Relaxed surfaces of BeSc7Pd40Sn8 (I4/mmm)

Miller indices refer to the conventional cell with roughly a = 11.3 Å, c = 14.7 Å. A slab's termination, or an adsorbate's site, needn't be the most stable one. Unless it was free, the lattice is the bulk crystal's, which may come from another functional.

A (101) slab (2 Be, 80 Pd, 14 Sc and 16 Sn atoms), relaxed in r2SCAN with the first 56 atoms held:
112
Lattice="10.8914 0 0 4.9456 9.7038 0 0 0 30.8026" pbc="T T F"
Sn 4.961 3.04 11.923
Pd 11.753 5.506 11.924
Pd 10.242 7.972 11.924
Sc 1 0.613 12.022
Pd 3.782 0.661 11.951
Pd 2.306 3.07 11.951
Pd 10.397 3.052 12.022
Sc 8.919 5.465 12.022
Pd 7.44 7.878 12.022
Pd 9.11 0.565 12.093
Pd 7.595 2.958 12.12
Pd 6.084 5.424 12.12
Pd 4.64 7.86 12.093
Sn 12.876 7.89 12.121
Pd 5.297 1.584 14.158
Pd 3.817 4 14.158
Pd 10.353 6.344 14.191
Sn 7.931 1.432 14.308
Pd 2.495 1.529 14.282
Pd 10.586 1.47 14.325
Sc 11.892 3.928 14.255
Sn 4.878 6.416 14.308
Pd 13.087 6.401 14.341
Pd 6.116 8.764 14.325
Sc 8.899 8.812 14.255
Pd 11.646 8.754 14.341
Pd 9.075 3.865 14.359
Pd 7.564 6.331 14.359
Pd 6.808 2.51 16.444
Pd 5.327 4.926 16.444
Pd 5.407 0.094 16.519
Sc 3.973 2.434 16.519
Pd 2.539 4.775 16.519
Sn 8.014 4.911 16.542
Pd 10.696 4.936 16.515
Pd 9.254 7.289 16.515
Be 11.892 7.286 16.519
Pd 14.529 7.284 16.522
Pd 13.087 9.637 16.522
Sn 15.769 9.662 16.496
Pd 12.03 2.359 16.593
Pd 7.564 9.647 16.593
Pd 9.762 1.004 18.679
Pd 8.252 3.399 18.712
Sn 10.907 3.437 18.729
Pd 6.776 5.808 18.712
Pd 12.138 5.819 18.696
Pd 5.327 8.242 18.679
Sn 8.014 8.157 18.729
Pd 10.696 8.172 18.696
Sc 6.946 0.941 18.782
Pd 5.452 3.34 18.755
Sc 3.993 5.761 18.782
Pd 13.43 8.229 18.846
Pd 4.13 0.869 18.879
Pd 2.65 3.285 18.879
Sn 2.086 1.278 7.439
Sn 9.82 6.017 7.412
Pd 10.224 1.293 7.497
Pd 8.515 3.594 7.541
Pd 7.068 5.954 7.541
Pd 5.795 8.521 7.497
Pd 7.471 1.104 7.577
Pd 4.753 1.32 7.594
Pd 3.334 3.636 7.594
Pd 12.482 6.023 7.636
Pd 4.376 6.155 7.577
Pd 11.035 8.386 7.636
Sc 13.841 8.481 7.687
Be 6.048 3.706 8.03
Pd 10.261 4.601 9.647
Pd 8.758 7.053 9.647
Pd 11.739 2.158 9.686
Sn 12.918 4.501 9.712
Pd 7.253 9.479 9.686
Sn 9.876 9.465 9.712
Pd 6.189 2.132 9.777
Sc 8.946 2.128 9.792
Pd 4.709 4.546 9.777
Sc 5.959 7.004 9.792
Pd 15.352 9.407 9.765
Pd 7.474 4.579 9.853
Pd 14.01 6.919 9.911
Pd 12.526 9.34 9.911
Pd 11.243 1.904 20.898
Pd 9.724 4.304 20.925
Pd 8.25 6.71 20.925
Sn 10.918 6.69 20.927
Pd 6.802 9.153 20.898
Pd 8.425 1.817 21.019
Sc 6.921 4.24 21.024
Pd 5.444 6.681 21.019
Sc 14.864 9.107 20.991
Sn 3.003 1.84 21.089
Pd 5.631 1.774 21.13
Pd 4.138 4.212 21.13
Pd 13.537 6.605 21.126
Pd 12.032 9.061 21.126
Sc 9.914 2.741 23.129
Pd 11.225 5.207 23.105
Sc 6.944 7.588 23.129
Pd 9.736 7.636 23.105
Pd 0.511 0.313 23.176
Pd 3.296 0.312 23.2
Pd 1.775 2.795 23.2
Pd 8.429 5.165 23.215
Pd 8.654 0.263 23.312
Pd 7.14 2.736 23.328
Pd 5.68 5.119 23.328
Pd 4.164 7.591 23.312
Sn 5.938 0.301 23.379
Sn 2.964 5.154 23.379

A (101) slab (2 Be, 80 Pd, 14 Sc and 16 Sn atoms), relaxed in r2SCAN with the first 56 atoms held:
112
Lattice="10.8914 0 0 4.9456 9.7038 0 0 0 30.8499" pbc="T T F"
Pd 7.485 1.132 12.046
Pd 4.75 1.292 12.043
Pd 10.273 1.282 11.971
Pd 3.308 3.645 12.043
Be 5.946 3.643 12.046
Pd 8.583 3.641 12.049
Pd 7.141 5.994 12.049
Sn 9.823 6.019 12.023
Pd 4.407 6.154 12.046
Sc 13.864 8.495 12.046
Pd 5.807 8.57 11.971
Sn 2.069 1.267 12.069
Pd 12.51 6.004 12.121
Pd 11.03 8.42 12.121
Pd 6.192 2.176 14.223
Pd 11.721 2.165 14.239
Pd 4.75 4.529 14.223
Pd 10.273 4.599 14.206
Pd 8.762 7.065 14.206
Pd 7.252 9.46 14.239
Sc 8.938 2.118 14.309
Sn 12.96 4.514 14.256
Sc 5.946 7.002 14.309
Pd 15.343 9.401 14.282
Sn 9.907 9.497 14.256
Pd 7.485 4.586 14.373
Pd 14.021 6.93 14.406
Pd 12.541 9.345 14.406
Sn 4.961 3.04 16.444
Pd 11.753 5.506 16.445
Pd 10.242 7.972 16.445
Sc 1 0.613 16.543
Pd 3.782 0.661 16.472
Pd 2.306 3.07 16.472
Pd 10.397 3.052 16.543
Sc 8.919 5.465 16.543
Pd 7.44 7.878 16.543
Pd 9.11 0.565 16.614
Pd 7.595 2.958 16.641
Pd 6.084 5.424 16.641
Pd 4.64 7.86 16.614
Sn 12.876 7.89 16.642
Pd 5.297 1.584 18.68
Pd 3.817 4 18.68
Pd 10.353 6.344 18.712
Sn 7.931 1.432 18.829
Pd 2.495 1.529 18.803
Pd 10.586 1.47 18.847
Sc 11.892 3.928 18.776
Sn 4.878 6.416 18.829
Pd 6.116 8.764 18.847
Sc 8.899 8.812 18.776
Pd 9.075 3.865 18.88
Pd 7.564 6.331 18.88
Pd 13.087 6.401 18.862
Pd 11.646 8.754 18.862
Sn 14.866 9.109 7.427
Pd 5.785 1.83 7.512
Pd 4.258 4.323 7.512
Pd 13.665 6.677 7.476
Pd 12.153 9.143 7.476
Pd 9.611 4.24 7.623
Pd 12.396 4.232 7.601
Sn 6.964 4.267 7.608
Pd 8.142 6.638 7.623
Pd 9.4 9.122 7.601
Sc 2.959 1.813 7.701
Pd 11.066 1.768 7.711
Sc 10.914 6.687 7.652
Pd 6.6 9.057 7.711
Pd 8.774 0.365 9.672
Pd 4.415 2.705 9.731
Pd 4.309 7.652 9.672
Sc 5.96 0.28 9.79
Sn 9.805 2.779 9.816
Sc 2.956 5.183 9.79
Sn 6.929 7.474 9.816
Pd 12.401 7.598 9.797
Pd 3.135 0.215 9.915
Pd 1.615 2.696 9.915
Pd 7.144 2.77 9.868
Pd 5.712 5.107 9.868
Pd 11.062 5.127 9.86
Pd 9.591 7.528 9.86
Pd 6.823 2.527 20.946
Pd 5.349 4.931 20.946
Pd 5.4 0.104 21.02
Sc 3.967 2.431 21.022
Pd 2.545 4.764 21.02
Pd 10.702 4.934 21.04
Pd 9.256 7.295 21.04
Be 11.936 7.314 21.01
Pd 14.532 7.289 21.033
Pd 13.093 9.638 21.033
Sn 15.791 9.676 21.043
Pd 12.012 2.361 21.138
Sn 8.045 4.929 21.091
Pd 7.558 9.63 21.138
Pd 12.187 5.892 23.129
Pd 10.784 8.183 23.129
Sc 6.949 0.976 23.173
Pd 9.753 1.049 23.165
Pd 5.452 3.341 23.228
Pd 8.242 3.4 23.234
Sc 4.025 5.748 23.173
Pd 6.772 5.799 23.234
Pd 5.363 8.213 23.165
Pd 4.166 0.909 23.347
Pd 2.702 3.299 23.347
Sn 10.888 3.47 23.301
Sn 8.035 8.125 23.301
Pd 13.487 8.264 23.328

A (001) slab (2 Be, 80 Pd, 14 Sc and 16 Sn atoms), relaxed in r2SCAN:
112
Lattice="11.3805 0 0 0 11.3805 0 0 0 29.4544" pbc="T T F"
Sn 2.816 0 7.564
Sn 8.565 0 7.564
Sn 0 2.816 7.564
Sn 0 8.565 7.564
Pd 4.322 1.511 9.101
Pd 7.059 1.511 9.101
Pd 1.511 4.322 9.101
Pd 9.869 4.322 9.101
Pd 1.511 7.059 9.101
Pd 9.869 7.059 9.101
Pd 4.322 9.869 9.101
Pd 7.059 9.869 9.101
Pd 4.278 4.278 9.173
Pd 7.102 4.278 9.173
Pd 4.278 7.102 9.173
Pd 7.102 7.102 9.173
Pd 1.365 1.365 9.318
Pd 10.015 1.365 9.318
Pd 1.365 10.015 9.318
Pd 10.015 10.015 9.318
Pd 2.99 0 11.037
Pd 8.39 0 11.037
Pd 0 2.99 11.037
Sc 5.69 5.69 11.028
Pd 0 8.39 11.037
Be 0 0 11.148
Sc 5.69 0 11.065
Pd 5.69 2.849 11.088
Sc 2.892 2.892 11.062
Sc 8.488 2.892 11.062
Sc 0 5.69 11.065
Pd 2.849 5.69 11.088
Pd 8.532 5.69 11.088
Sc 2.892 8.488 11.062
Pd 5.69 8.532 11.088
Sc 8.488 8.488 11.062
Pd 1.382 1.382 12.787
Pd 9.998 1.382 12.787
Pd 1.382 9.998 12.787
Pd 9.998 9.998 12.787
Pd 4.283 4.283 13.043
Pd 7.098 4.283 13.043
Pd 4.283 7.098 13.043
Pd 7.098 7.098 13.043
Pd 4.28 1.452 13.063
Pd 7.1 1.452 13.063
Pd 1.452 4.28 13.063
Pd 9.929 4.28 13.063
Pd 1.452 7.1 13.063
Pd 9.929 7.1 13.063
Pd 4.28 9.929 13.063
Pd 7.1 9.929 13.063
Sn 2.76 0 14.637
Sn 8.621 0 14.637
Sn 0 2.76 14.637
Sn 0 8.621 14.637
Sn 5.69 2.93 14.818
Sn 2.93 5.69 14.818
Sn 8.45 5.69 14.818
Sn 5.69 8.45 14.818
Pd 1.407 1.407 16.411
Pd 4.238 1.41 16.391
Pd 7.142 1.41 16.391
Pd 9.973 1.407 16.411
Pd 1.41 4.238 16.391
Pd 9.971 4.238 16.391
Pd 1.41 7.142 16.391
Pd 9.971 7.142 16.391
Pd 1.407 9.973 16.411
Pd 4.238 9.971 16.391
Pd 7.142 9.971 16.391
Pd 9.973 9.973 16.411
Pd 4.308 4.308 16.667
Pd 7.073 4.308 16.667
Pd 4.308 7.073 16.667
Pd 7.073 7.073 16.667
Be 5.69 5.69 18.307
Sc 0 0 18.427
Pd 2.842 0 18.366
Sc 5.69 0 18.39
Pd 8.539 0 18.366
Pd 5.69 2.7 18.418
Pd 0 2.842 18.366
Sc 2.798 2.798 18.393
Sc 8.583 2.798 18.393
Sc 0 5.69 18.39
Pd 2.7 5.69 18.418
Pd 8.681 5.69 18.418
Pd 0 8.539 18.366
Sc 2.798 8.583 18.393
Sc 8.583 8.583 18.393
Pd 5.69 8.681 18.418
Pd 4.325 4.325 20.136
Pd 7.056 4.325 20.136
Pd 4.325 7.056 20.136
Pd 7.056 7.056 20.136
Pd 1.412 1.412 20.282
Pd 9.968 1.412 20.282
Pd 1.412 9.968 20.282
Pd 9.968 9.968 20.282
Pd 4.179 1.368 20.354
Pd 7.201 1.368 20.354
Pd 1.368 4.179 20.354
Pd 10.012 4.179 20.354
Pd 1.368 7.201 20.354
Pd 10.012 7.201 20.354
Pd 4.179 10.012 20.354
Pd 7.201 10.012 20.354
Sn 5.69 2.875 21.891
Sn 2.875 5.69 21.891
Sn 8.506 5.69 21.891
Sn 5.69 8.506 21.891

A (110) slab (2 Be, 80 Pd, 14 Sc and 16 Sn atoms), relaxed in r2SCAN with the first 56 atoms held:
112
Lattice="10.8914 0 0 -1.0003 10.8453 0 0 0 29.0433" pbc="T T F"
Sc 4.946 5.423 11.447
Sc 0 0 11.5
Pd 2.816 0.121 11.494
Pd 5.084 2.607 11.453
Sc 7.918 2.711 11.474
Pd -0.138 2.815 11.494
Pd 2.129 5.302 11.453
Pd 7.762 5.543 11.453
Pd 10.03 8.03 11.494
Sc 1.973 8.134 11.474
Pd 4.807 8.238 11.453
Pd 7.075 10.725 11.494
Pd 6.484 4.019 13.415
Pd 3.407 6.826 13.415
Pd 6.595 1.229 13.498
Pd 1.306 1.432 13.499
Sn 3.961 1.438 13.54
Pd 9.397 1.363 13.475
Sn 1.068 4.076 13.54
Pd 3.75 4.112 13.546
Pd 9.273 4.165 13.498
Pd 0.618 6.68 13.498
Pd 6.141 6.734 13.546
Sn 8.823 6.769 13.54
Sn 5.93 9.407 13.54
Pd 8.585 9.414 13.499
Pd 0.494 9.482 13.475
Pd 3.296 9.616 13.498
Sc 0 0 15.497
Pd 2.782 0.086 15.497
Sc 7.938 2.693 15.497
Pd -0.17 2.778 15.497
Pd 5.192 2.797 15.497
Pd 2.308 5.427 15.497
Be 4.946 5.423 15.497
Pd 7.583 5.419 15.497
Pd 4.7 8.049 15.497
Pd 10.061 8.067 15.497
Sc 1.953 8.152 15.497
Pd 7.109 10.76 15.497
Pd 3.75 4.112 17.448
Pd 6.141 6.734 17.448
Pd 6.595 1.229 17.497
Pd 1.306 1.432 17.495
Sn 3.961 1.438 17.455
Pd 9.397 1.363 17.52
Sn 1.068 4.076 17.455
Pd 9.273 4.165 17.497
Pd 0.618 6.68 17.497
Sn 8.823 6.769 17.455
Sn 5.93 9.407 17.455
Pd 8.585 9.414 17.495
Pd 0.494 9.482 17.52
Pd 3.296 9.616 17.497
Pd 6.484 4.019 17.58
Pd 3.407 6.826 17.58
Pd 8.618 0.022 7.43
Pd 10.661 2.262 7.43
Pd 5.328 2.808 7.394
Pd 7.585 5.282 7.394
Pd 2.306 5.564 7.394
Pd 4.563 8.038 7.394
Pd -0.77 8.584 7.43
Pd 1.273 10.823 7.43
Sc 8.01 2.628 7.634
Sc 4.946 5.423 7.631
Sc 1.881 8.218 7.634
Be 0 0 8.181
Sn 3.936 1.343 9.225
Sn 0.975 4.043 9.225
Sn 8.916 6.802 9.225
Sn 5.955 9.503 9.225
Pd 6.598 1.232 9.417
Pd 3.607 3.955 9.421
Pd 9.27 4.162 9.417
Pd 0.621 6.684 9.417
Pd 6.284 6.89 9.421
Pd 3.293 9.613 9.417
Pd 6.451 4.05 9.525
Pd 3.44 6.796 9.525
Pd 9.412 1.349 9.622
Pd 1.325 1.453 9.561
Pd 8.566 9.392 9.561
Pd 0.479 9.496 9.622
Sc 0 0 19.526
Pd 2.84 0.142 19.504
Pd 5.076 2.6 19.535
Sc 7.923 2.707 19.518
Pd -0.119 2.841 19.504
Pd 2.123 5.294 19.535
Pd 7.769 5.552 19.535
Pd 10.01 8.004 19.504
Sc 1.968 8.138 19.518
Pd 4.815 8.246 19.535
Pd 7.051 10.703 19.504
Sc 4.946 5.423 19.576
Pd 9.403 1.358 21.385
Pd 6.446 4.054 21.425
Pd 3.445 6.791 21.425
Pd 0.489 9.487 21.385
Pd 6.575 1.232 21.463
Pd 1.336 1.464 21.472
Pd 3.613 3.962 21.514
Pd 9.268 4.185 21.463
Pd 0.623 6.66 21.463
Pd 6.278 6.883 21.514
Pd 8.556 9.381 21.472
Pd 3.316 9.614 21.463
Sn 3.954 1.358 21.649
Sn 0.989 4.062 21.649
Sn 8.902 6.784 21.649
Sn 5.937 9.488 21.649

A (112) slab (2 Be, 80 Pd, 14 Sc and 16 Sn atoms), relaxed in r2SCAN with the first 56 atoms held:
112
Lattice="10.8914 0 0 0 16.0945 0 0 0 24.6368" pbc="T T F"
Pd 1.862 4.044 10.178
Pd 1.83 8.047 10.215
Pd 7.192 8.047 10.197
Pd 1.862 12.05 10.178
Pd 7.116 0 10.349
Sc 9.899 0 10.264
Sc 9.919 4.024 10.282
Sc 9.939 8.047 10.3
Sc 9.919 12.071 10.282
Pd 1.755 0 10.368
Pd 7.085 4.003 10.386
Pd 7.085 12.092 10.386
Sn 5.878 1.957 11.647
Pd 0.462 2.083 11.59
Pd 0.506 6.025 11.63
Pd 3.306 6.049 11.562
Sn 5.961 6.09 11.555
Pd 3.306 10.045 11.562
Sn 5.961 10.005 11.555
Pd 0.506 10.07 11.63
Pd 0.462 14.012 11.59
Sn 5.878 14.137 11.647
Pd 3.196 1.951 11.682
Pd 8.565 1.999 11.736
Pd 3.196 14.143 11.682
Pd 8.565 14.095 11.736
Pd 8.595 6.048 11.764
Pd 8.595 10.047 11.764
Pd 4.817 4.044 12.873
Pd 4.782 8.047 12.908
Pd 4.817 12.05 12.873
Be 2.001 0 12.993
Pd 4.638 0 12.997
Pd 10.255 0 12.99
Sc 2.001 4.05 12.993
Sc 2.001 8.047 12.993
Sc 2.001 12.044 12.993
Pd 10.076 4.044 13.114
Pd 10.11 8.047 13.079
Pd 10.076 12.05 13.114
Pd 6.297 6.048 14.223
Pd 6.297 10.047 14.223
Pd 0.805 1.951 14.304
Pd 6.328 1.999 14.251
Sn 9.015 1.957 14.34
Pd 0.805 14.143 14.304
Pd 6.328 14.095 14.251
Sn 9.015 14.137 14.34
Pd 3.539 2.083 14.397
Pd 0.695 6.049 14.425
Pd 3.495 6.025 14.356
Sn 8.931 6.09 14.432
Pd 0.695 10.045 14.425
Sn 8.931 10.005 14.432
Pd 3.495 10.07 14.356
Pd 3.539 14.012 14.397
Pd 9.682 0 7.56
Pd 9.731 4 7.588
Pd 9.388 8.047 7.617
Pd 9.731 12.094 7.588
Pd 4.408 8.047 7.716
Pd 4.258 0 7.791
Sc 7.02 0 7.761
Sc 7.006 4.043 7.786
Sc 7.006 12.052 7.786
Pd 4.22 4 7.908
Pd 4.22 12.094 7.908
Be 6.997 8.047 8.039
Pd 0.297 1.983 8.797
Pd 0.283 6.08 8.807
Sn 2.972 6.109 8.789
Pd 0.283 10.015 8.807
Sn 2.972 9.986 8.789
Pd 0.297 14.111 8.797
Sn 2.943 1.951 8.941
Pd 8.431 2.018 8.885
Pd 8.424 5.98 8.913
Pd 5.712 6.074 8.895
Pd 5.712 10.021 8.895
Pd 8.424 10.115 8.913
Sn 2.943 14.143 8.941
Pd 8.431 14.077 8.885
Pd 5.666 1.993 8.976
Pd 5.666 14.101 8.976
Pd 2.234 0 15.604
Pd 7.778 4.003 15.592
Pd 7.778 12.091 15.592
Sc 5.019 0 15.718
Pd 7.78 0 15.699
Sc 4.974 4.013 15.668
Sc 4.971 8.047 15.691
Sc 4.974 12.081 15.668
Pd 2.127 4.021 15.814
Pd 2.149 8.047 15.811
Pd 7.728 8.047 15.761
Pd 2.127 12.073 15.814
Pd 9.217 2.041 16.918
Pd 6.368 5.974 16.947
Pd 6.368 10.12 16.947
Pd 9.217 14.054 16.918
Sn 0.917 1.927 16.977
Pd 6.375 2.041 16.963
Pd 9.209 5.973 16.981
Pd 9.209 10.122 16.981
Pd 6.375 14.053 16.963
Sn 0.917 14.167 16.977
Pd 3.623 1.977 17.117
Sn 0.914 6.041 17.099
Pd 3.633 6.032 17.096
Sn 0.914 10.053 17.099
Pd 3.633 10.062 17.096
Pd 3.623 14.118 17.117
